Relaxed structures: amorphous Si71La19Sr10 oxide

A learned potential made each cell by melting and quenching, and DFT then relaxed it at 0 K.

A cell of the glass, with its volume free (La6O63Si25Sr4), relaxed in r2SCAN+rVV10:
98
Lattice="11.2129 0 0 0 11.2129 0 0 0 11.2129" pbc="T T T"
O 2.363 5.694 0.052
Si 3.937 5.95 0.138
O 1.555 8.342 0.109
O 2.632 2.896 0.228
Si 4.126 11.092 0.419
O 4.082 7.558 0.497
Si 6.667 9.842 0.517
O 0.864 0.878 0.776
O 0.084 4.061 0.758
O 7.487 0.003 0.859
Si 10.484 0.706 1.066
Si 2.843 8.464 1.062
O 4.819 1.065 1.217
O 6.734 5.92 1.207
O 8.727 4.413 1.269
Si 8.368 5.993 1.254
O 3.27 10.005 1.256
O 4.362 5.097 1.555
Si 10.066 3.649 1.669
O 9.794 2.049 1.762
O 6.405 9.257 2.002
Sr 1.921 4.52 2.239
O 10.141 10.834 2.199
Si 5.722 5.503 2.414
O 8.935 6.813 2.474
O 2.436 8.042 2.581
O 5.376 6.915 3.149
La 7.875 0.46 3.323
O 10.434 4.003 3.254
Si 5.842 8.435 3.253
O 6.132 4.375 3.442
O 4.535 9.232 3.777
O 0.956 5.996 4.027
Si 2.986 8.705 3.976
Sr 0.12 10.774 4.252
O 8.579 2.458 4.353
O 6.975 8.611 4.391
O 6.026 1.023 4.495
Si 10.125 2.956 4.51
Sr 9.796 6.24 4.547
O 2.357 10.095 4.463
O 0.11 1.911 4.707
O 2.888 7.512 5.066
Si 1.962 6.177 5.238
O 9.147 11.138 5.283
La 6.409 3.206 5.415
O 2.906 4.875 5.433
La 4.225 0.151 5.521
O 10.066 4.01 5.799
O 3.898 2.499 5.937
Si 6.698 8.131 5.939
O 7.082 6.618 6.224
O 5.203 8.694 6.368
O 1.065 6.4 6.622
Si 3.586 3.958 6.653
O 10.156 7.976 6.72
O 7.712 9.125 6.72
Si 8.906 0.457 6.783
O 1.214 9.063 6.931
O 7.327 0.851 7.047
O 5.048 4.583 6.996
O 2.452 0.105 7.244
O 9.688 1.847 7.195
Sr 1.07 2.057 7.181
Si 9.443 3.522 7.291
O 7.89 3.921 7.32
Si 0.462 7.698 7.329
Si 9.059 8.93 7.531
O 9.558 10.465 7.747
O 2.532 3.893 7.863
Si 4.993 9.004 8.003
Si 2.107 9.961 7.988
O 5.417 10.597 7.986
O 3.403 9.04 8.345
Si 6.391 0.635 8.399
O 10.443 4.092 8.378
La 6.492 5.722 8.395
O 5.522 1.902 8.787
O 5.794 7.882 8.767
O 8.773 8.003 8.822
O 0.501 7.494 8.96
O 1.139 10.007 9.319
O 7.482 0.157 9.506
O 1.054 2.021 9.572
La 1.079 4.408 9.781
Si 0.589 8.704 10.113
O 4.856 5.284 10.205
Si 8.917 8.074 10.434
O 3.11 0.511 10.514
O 10.312 8.844 10.728
Si 8.053 0.959 10.81
O 9.656 0.673 10.865
Si 1.875 1.572 10.867
La 5.096 2.834 10.891
O 5.31 10.172 10.921
O 7.404 2.391 10.962
O 8.844 6.554 10.975
O 7.641 8.839 10.989

A cell of the glass, with its volume free (La8O65Si25Sr3), relaxed in r2SCAN+rVV10:
101
Lattice="11.5221 0 0 0 11.5221 0 0 0 11.5221" pbc="T T T"
O 3.633 2.184 0.024
O 10.951 8.73 0.131
Si 7.328 1.005 0.534
O 6.34 2.321 0.516
Si 1.29 5.592 0.545
O 1.196 2.096 0.83
O 8.569 8.652 0.892
Si 7.069 8.059 1.135
O 6.387 11.337 1.134
O 8.739 1.101 1.268
O 11.452 5.15 1.304
Si 10.122 4.189 1.352
O 1.662 9.91 1.459
O 2.38 6.015 1.691
O 7.03 6.588 1.767
La 2.144 0.466 1.978
O 11.157 0.256 2.233
O 10.482 2.866 2.218
O 8.942 4.923 2.197
O 6.213 8.977 2.176
Si 9.969 1.348 2.328
Sr 3.458 8.298 2.295
O 3.783 3.865 2.379
La 10.997 9.391 2.442
Si 6.103 10.578 2.53
Si 7.545 5.433 2.797
O 6.36 4.345 2.937
Si 3.028 5.208 2.955
O 4.542 10.647 3.052
Si 5.075 3.384 3.303
O 5.524 1.86 3.39
O 4.006 6.245 3.679
O 1.095 8.27 3.665
O 7.137 11.01 3.654
O 9.213 1.183 3.764
O 1.758 4.808 3.935
O 9.564 10.064 4.129
O 7.892 6.057 4.261
Si 8.604 11.3 4.314
O 2.649 0.313 4.371
Si 3.862 10.771 4.605
O 4.439 3.626 4.818
O 3.258 9.218 4.789
Si 1.825 8.446 5.061
Si 1.356 5.445 5.379
O 11.271 5.564 5.551
O 2.104 6.911 5.644
O 4.891 11.118 5.747
O 8.164 0.315 5.814
La 6.103 1.954 5.764
Si 7.535 5.735 5.818
O 6.785 4.325 5.966
La 4.533 5.602 6.034
La 2.416 2.154 6.064
O 1.04 9.262 6.217
O 6.518 6.864 6.407
O 2.034 4.527 6.512
O 8.874 5.846 6.777
Si 10.495 6.006 6.926
O 4.287 1.897 7.045
O 10.77 7.586 7.143
O 8.026 9.572 7.176
Si 8.157 11.125 7.265
O 1.438 0.804 7.621
Si 0.456 8.582 7.582
O 6.856 0.349 8.002
O 9.458 0.11 8.087
O 10.901 5.142 8.211
Sr 4.299 11.181 8.213
O 4.232 5.092 8.274
O 1.609 7.911 8.456
La 7.3 7.932 8.46
O 11.32 9.717 8.538
O 7.702 2.775 8.727
Sr 1.816 5.493 8.912
O 5.174 8.901 9.077
Si 1.332 0.763 9.22
Si 7.009 1.454 9.231
O 6.713 5.701 9.221
Si 10.315 10.821 9.185
La 8.88 4.66 9.47
Si 5.171 5.356 9.552
O 5.427 1.63 9.703
O 1.673 2.309 9.719
O 2.393 11.235 9.846
O 11.36 0.342 9.857
O 9.06 7.321 10.093
O 9.279 9.962 10.118
O 4.437 6.618 10.311
O 7.687 0.701 10.499
Si 4.874 8.184 10.499
O 5.109 4.136 10.622
La 1.563 9.088 10.668
Si 5.107 2.591 11.001
O 1.201 6.743 10.994
Si 9.496 8.568 11.008
Si 2.091 2.736 11.234
O 1.988 4.355 11.213
O 6.378 8.111 11.195
O 9.624 3.894 11.386
O 3.807 8.857 11.466

A cell of the glass, with its volume free (La6O65Si26Sr4), relaxed in r2SCAN+rVV10:
101
Lattice="11.4031 0 0 0 11.4031 0 0 0 11.4031" pbc="T T T"
O 9.312 8.634 0.036
Si 1.379 6.165 0.223
O 5.068 7.614 0.204
O 1.951 3.023 0.252
O 0.167 7.278 0.303
O 2.749 0.47 0.506
O 7.01 4.422 0.626
O 9.223 6.282 1.05
Si 5.533 3.947 1.101
O 4.482 5.204 1.113
Si 6.805 10.437 1.188
Si 3.638 10.648 1.195
O 5.263 10.927 1.239
Si 2.188 1.857 1.336
O 7.845 0.219 1.512
O 8.813 2.578 1.612
Si 4.748 6.715 1.578
O 1.63 5.602 1.704
O 0.724 1.452 1.99
O 7.182 9.15 2.088
O 3.297 2.07 2.443
O 6.14 6.758 2.4
O 3.498 7.316 2.379
Si 8.477 1.346 2.546
O 5.783 3.436 2.585
O 3.159 10.237 2.639
O 0.222 10.307 2.668
Sr 8.328 4.683 2.778
Sr 10.313 8.218 2.791
Si 2.262 6.366 3.01
Si 0.033 0.448 3.055
Si 6.986 7.93 3.172
O 9.848 0.777 3.317
O 1.16 7.426 3.539
O 8.318 7.284 3.712
O 7.407 1.504 3.752
La 4.796 2.167 4.143
O 2.918 5.421 4.093
O 6.038 8.59 4.326
La 1.778 9.49 4.281
O 0.792 0.579 4.553
O 9.441 3.591 4.889
O 10.705 9.215 5.095
O 2.565 2.53 5.252
O 8.05 9.985 5.45
Si 1.881 1.167 5.635
Si 6.532 9.365 5.646
O 3.062 11.381 5.59
La 8.435 1.546 5.823
O 0.366 4.86 5.873
O 5.45 10.501 5.987
Si 10.457 3.989 6.072
Si 9.54 9.537 6.099
O 6.123 1.654 6.242
O 4.858 3.875 6.155
La 2.678 4.75 6.208
O 3.358 9.039 6.632
Si 3.997 10.573 6.711
O 10.695 2.533 6.867
O 6.595 8.351 6.9
O 7.361 3.715 7.009
O 9.833 10.889 7.001
Si 5.856 3.01 7.062
O 9.228 8.267 7.118
O 1.352 1.13 7.168
O 9.646 4.905 7.216
O 2.379 6.736 7.496
Si 7.818 7.797 7.776
Si 8.228 4.703 7.955
O 7.583 6.221 7.952
Si 2.779 8.204 7.968
Si 0.405 2.133 8.143
Sr 0.069 6.234 8.249
O 3.849 11.156 8.17
O 8.261 1.135 8.358
Si 9.523 0.19 8.466
O 0.724 3.736 8.546
O 5.432 2.812 8.626
O 1.521 9.019 8.578
O 10.849 0.993 8.919
O 3.979 8.224 9.136
O 7.678 8.418 9.279
O 3.173 3.93 9.443
O 1.52 1.898 9.54
O 8.252 4.221 9.465
La 2.059 11.084 9.546
O 9.401 10.426 9.584
O 5.427 5.234 9.702
Si 4.749 3.799 9.752
O 9.713 6.637 9.825
Si 1.701 3.517 10.058
Si 8.42 9.419 10.337
O 1.015 5.034 10.539
La 7.268 6.128 10.602
Sr 7.801 2.282 10.735
Si 3.76 8.097 10.729
O 2.614 7.024 11.034
O 7.147 10.125 11.031
O 5.06 3.011 11.206
Si 9.998 7.097 11.315
O 3.367 9.577 11.329

A cell of the glass, with its volume free (La8O65Si25Sr3), relaxed in r2SCAN+rVV10:
101
Lattice="11.3655 0 0 0 11.3655 0 0 0 11.3655" pbc="T T T"
Si 0.275 2.715 0.323
O 7.334 6.525 0.293
La 2.214 9.05 0.446
O 2.885 5.033 0.524
La 6.181 8.78 0.472
O 8.834 0.407 0.682
O 1.729 2.299 0.86
O 11.225 8.609 0.988
O 10.457 2.47 1.381
O 6.214 11.286 1.5
O 3.788 0.763 1.603
O 6.867 2.894 1.61
O 4.308 9.528 1.589
O 5.162 4.974 1.729
Si 9.789 1.005 1.813
Si 7.937 6.681 1.805
O 9.554 6.808 1.798
O 11.109 0.019 1.966
Si 2.702 1.846 2.04
Si 3.563 4.71 1.982
Si 10.836 7.677 2.243
Si 4.76 10.956 2.178
O 7.322 8.087 2.311
O 3.466 3.178 2.512
Si 6.45 4.201 2.472
O 0.696 6.669 2.503
O 7.581 5.336 2.643
O 1.884 9.825 2.568
Si 0.97 11.02 2.974
O 2.94 5.672 3.114
O 1.776 1.107 3.187
O 9.182 1.274 3.298
O 0.826 4.088 3.417
Si 1.339 5.584 3.549
O 10.465 8.571 3.579
La 6.816 1.366 3.699
O 5.028 11.091 3.766
O 6.058 3.604 3.911
O 0.296 10.801 4.46
La 11.328 2.266 4.582
Si 10.796 9.476 4.879
O 1.053 6.235 5.009
Sr 4.963 9.629 5.649
O 9.468 10.05 5.622
O 10.477 3.946 5.814
O 7.901 5.177 5.868
O 7.756 0.621 6.04
O 5.579 1.872 5.983
O 0.238 8.569 5.958
La 5.586 4.413 6.126
O 3.5 5.45 6.164
O 10.011 6.528 6.236
Si 0.225 6.948 6.161
O 1.702 1.859 6.328
Si 9.399 4.988 6.345
O 5.408 7.212 6.293
O 10.277 1.148 6.56
O 3.029 8.225 6.648
Si 9.208 11.354 6.591
Si 3.927 6.807 6.831
Si 6.748 1.543 6.996
O 2.777 10.724 7.094
Sr 7.605 7.406 7.344
O 7.534 2.895 7.413
O 6.583 9.633 7.404
Si 2.284 0.911 7.468
O 0.814 6.536 7.618
Si 2.714 9.28 7.873
Sr 11.363 2.903 8.019
O 9.419 4.538 8.012
O 8.807 10.793 8.088
O 4.804 3.893 8.329
O 1.021 0.592 8.449
O 6.51 0.732 8.404
O 3.382 1.632 8.439
O 6.989 5.325 8.411
Si 7.94 4.032 8.535
O 3.963 6.68 8.5
Si 7.21 10.58 8.51
O 1.511 8.74 8.828
O 4.026 9.301 8.852
Si 0.609 7.338 9.024
Si 3.848 2.985 9.23
O 10.483 7.709 9.419
Si 4.595 7.866 9.423
O 6.185 7.719 9.501
O 2.427 3.886 9.554
Si 0.742 0.27 10.022
O 7.742 3.437 10.01
O 1.421 6.421 10.147
O 7.221 10.29 10.104
O 10.922 10.584 10.079
O 0.07 1.765 10.383
La 5.809 5.165 10.382
O 4.715 2.769 10.592
Si 1.808 4.919 10.671
O 2 11.108 10.839
La 9.527 9.297 10.874
O 4.119 7.669 10.96
La 6.811 1.447 11.091
O 0.391 4.247 11.149

A cell of the glass, with its volume free (La6O65Si26Sr4), relaxed in r2SCAN+rVV10:
101
Lattice="11.1447 0 0 0 11.1447 0 0 0 11.1447" pbc="T T T"
Si 0.999 0.435 0.24
O 9.234 2.42 0.391
O 3.233 6.306 0.4
Si 1.856 7.204 0.398
O 0.741 2.069 0.566
O 6.647 2.53 0.571
Si 5.059 2.967 0.591
Si 6.95 9.146 0.649
O 9.653 6.406 0.715
O 2.297 8.712 0.829
O 5.048 4.561 0.941
Si 8.026 6.331 0.857
Si 10.539 2.698 1.288
O 7.607 7.812 1.323
O 10.808 4.272 1.502
O 4.427 1.931 1.638
O 1.034 6.44 1.622
O 10.948 8.883 1.627
O 2.695 4.105 1.686
Si 3.775 5.322 1.672
O 6.4 10.092 1.803
O 1.425 10.998 1.751
O 7.593 5.211 1.908
Si 10.7 5.876 1.855
Si 1.263 9.327 2.049
La 4.464 8.823 2.428
O 10.636 1.969 2.764
Sr 6.424 1.122 2.935
La 2.499 1.957 2.903
O 4.068 6.325 2.884
O 8.482 3.133 3.214
Si 7.351 4.34 3.272
O 10.081 6.213 3.305
O 2.156 8.876 3.303
O 5.944 3.684 3.519
O 4.367 10.797 3.655
Si 9.825 2.673 4.046
O 2.281 3.744 4.32
O 8.249 7.868 4.253
O 10.756 3.918 4.506
O 7.879 5.265 4.518
Si 9.011 6.458 4.492
O 5.585 8.215 4.616
O 3.24 1.392 5.124
Si 1.065 4.411 5.114
La 3.231 7.213 5.138
Si 7.054 8.47 5.216
Si 3.843 11.046 5.181
O 6.529 1.515 5.332
O 9.431 1.742 5.263
O 1.259 5.994 5.256
O 7.385 10.09 5.361
Sr 4.481 3.512 5.485
O 2.738 9.942 5.641
O 9.576 6.413 6.03
Si 6.537 0.136 6.156
O 5.015 10.764 6.297
O 0.269 9.377 6.436
O 4.444 5.775 6.598
O 1.074 3.884 6.656
O 7.431 7.804 6.693
La 10.018 11.067 6.754
Si 1.801 9.426 6.883
Sr 7.697 2.891 6.964
O 2.364 7.958 7.191
Si 8.62 6.868 7.316
O 7.408 0.418 7.518
O 0.049 1.623 7.69
O 5.203 2.813 7.654
Sr 0.698 6.309 7.795
Si 0.928 2.911 7.945
O 7.904 5.459 7.866
O 1.917 10.485 8.133
Si 4.441 5.977 8.209
O 2.525 2.651 8.45
O 9.594 7.356 8.467
O 4.989 7.48 8.595
O 9.099 10.111 8.617
Si 4.138 2.283 8.689
O 4.191 0.674 8.76
O 3.019 5.528 8.806
O 6.268 9.797 8.873
O 5.592 5.079 9.002
O 0.353 3.919 9.087
Si 7.658 10.665 9.103
Si 7.154 5.092 9.277
Si 3.021 10.834 9.255
Si 5.168 8.785 9.489
O 7.754 3.58 9.571
O 3.725 9.464 9.684
O 7.679 0.994 9.875
O 0.971 7.104 10.227
O 4.325 2.847 10.259
La 10.165 8.754 10.414
O 2.363 0.447 10.527
La 2.11 4.243 10.456
O 7.503 6.066 10.503
Si 7.867 2.354 10.662
O 7.94 9.792 10.72
O 10.951 10.877 10.67
O 5.615 8.498 11.055

A cell of the glass, with its volume free (La6O63Si25Sr4), relaxed in r2SCAN+rVV10:
98
Lattice="11.2185 0 0 0 11.2185 0 0 0 11.2185" pbc="T T T"
La 5.245 8.992 0.002
O 4.319 4.6 0.132
O 7.67 8.922 0.114
La 9.788 1.935 0.395
O 6.325 6.227 0.48
Si 2.826 5.103 0.718
O 9.2 10.857 0.768
Sr 5 1.426 0.914
O 7.447 2.285 0.912
O 10.467 4.202 0.935
O 2.789 6.736 1.017
O 8.892 6.265 1.072
O 0.182 6.619 1.069
O 0.823 1.542 1.165
Si 1.43 7.698 1.195
O 3.826 10.175 1.53
Si 7.424 5.935 1.649
Si 10.286 5.596 1.665
O 2.674 4.381 2.161
O 7.345 4.486 2.324
Si 7.554 2.876 2.377
La 8.245 9.548 2.54
O 6.151 10.429 2.472
O 3.404 1.796 2.569
O 1.39 8.506 2.558
O 7.179 6.999 2.841
Sr 1.806 11.116 2.804
O 4.905 8.166 2.911
Si 4.678 9.855 2.884
O 9.029 2.433 3.02
Si 2.787 3.107 3.202
O 6.41 2.213 3.299
O 10.157 5.579 3.263
O 1.28 2.802 3.765
Si 6.08 7.583 3.917
O 9.297 11.083 3.853
O 3.774 10.06 4.193
Si 9.308 1.406 4.309
Sr 2.661 7.592 4.432
O 3.656 3.561 4.523
O 6.894 8.718 4.654
Si 9.817 5.619 4.828
O 5.28 6.464 4.811
Si 6.452 1.824 4.893
O 5.646 0.511 5.219
O 10.616 1.766 5.154
Si 1.005 2.036 5.183
O 1.848 0.686 5.291
O 8.028 1.601 5.31
O 8.338 5.047 5.258
O 9.883 7.166 5.325
O 1.94 5.74 5.639
O 5.951 3.151 5.665
O 10.764 4.665 5.694
Si 4.37 3.364 5.956
Sr 7.679 10.338 6.285
O 1.399 3.084 6.374
Si 1.015 4.718 6.383
Si 5.219 6.132 6.417
O 2.231 8.899 6.413
La 3.785 10.979 6.403
O 4.347 4.803 6.777
Si 8.026 5.145 6.864
O 3.845 2.243 6.994
O 6.683 6.009 7.031
Si 9.793 7.482 6.961
O 4.58 7.43 7.111
O 8.977 8.752 7.312
O 0.108 7.407 7.486
O 7.859 3.742 7.616
O 9.192 6.036 7.621
Si 1.468 8.271 7.663
O 6.01 11.008 7.856
O 0.97 4.793 8.023
O 2.417 7.233 8.538
Si 3.985 7.598 8.621
O 1.075 9.516 8.627
La 2.639 3.293 8.816
Si 6.635 0.281 9.234
O 6.832 1.916 9.242
Si 7.539 3.353 9.166
O 4.251 9.048 9.187
O 8.179 10.898 9.489
O 4.779 6.54 9.634
O 6.4 4.411 9.727
La 10.846 4.968 9.82
O 0.531 2.501 9.91
O 8.942 3.504 9.93
Si 0.501 9.643 10.116
O 10.147 9.221 10.194
O 2.925 1.66 10.493
O 5.787 11.078 10.536
O 0.727 11.185 10.475
Si 5.484 5.413 10.561
O 1.859 4.761 10.712
Si 8.762 9.942 10.692
Si 1.369 1.433 10.874
O 1.334 8.655 11.105
